Tetragonal MgScAlTe4 from first principles

This crystal was derived from MgInAlTe4 (I-4; itself a constructed crystal) by replacing In by Sc.

VASP relaxed the cell in r2SCAN, with PBE PAW potentials (Mg, Al, Sc_sv, Te), a 450 eV cutoff, Gaussian smearing of 0.02 eV. A copy was also relaxed with the hybrid HSE06 (VASP) and PBEsol (GPAW).

Computing times, on virtual CPUs of a shared Intel Xeon server
Method | k-points | One run
r2SCAN (VASP) | 6×6×6 | not given
PBEsol (GPAW) | 6×6×6 | 4.1 min on 2 CPUs
MS2 (GPAW) | 6×6×6 | 9.1 min on 2 CPUs
mTASK (VASP) | 6×6×6 | not given
PBE0 (VASP) | 3×3×3 | not given
HSE06 (VASP) | 3×3×3 | not given
One run is the wall time to compute the 7-atom cell from scratch, at fixed geometry with those k-points, plus any analysis of its bands, orbitals and charges, which differs between methods. Semilocal runs correct the energies, forces and stresses of PBE0 (VASP) and HSE06 (VASP) for a coarse k-mesh, and a single run's time leaves them out.

Spin-orbit coupling is left out of the properties listed below, though the crystal holds Te. The HSE06 k-mesh is coarse, which can put its gap about 0.05 eV off.

The crystal is tetragonal (I-4). Its primitive cell in extended XYZ format, in Å:
7
Lattice="-3.1071 3.1071 6.3195 3.1071 -3.1071 6.3195 3.1071 3.1071 -6.3195" pbc="T T T"
Mg 0 0 0
Al 0 0 6.319
Sc 3.107 0 3.16
Te 1.568 -1.38 7.926
Te 1.727 1.539 -1.606
Te 1.539 4.488 1.606
Te 1.38 1.568 4.713

At 0 K, PBEsol finds no imaginary vibration at the zone centre.

Property | Method and value
Band gap (eV) | r2SCAN gives 1.65, HSE06 gives 2.16, PBEsol gives 1.30
Formation energy (eV/atom) | r2SCAN gives −0.900, HSE06 gives −0.897, PBEsol gives −0.667
Volume per atom (Å³) | r2SCAN gives 34.86, HSE06 gives 34.76, PBEsol gives 33.18
Bulk modulus (GPa) | r2SCAN gives 25, PBEsol gives 24

In r2SCAN the gap is indirect; the valence edge is mainly Te p; the conduction edge is mainly Sc d. PBE0 typically makes a semiconductor's gap 0.5 eV too wide. The hybrid PBE0 in the program VASP disagrees on the band gap, giving 2.87 eV.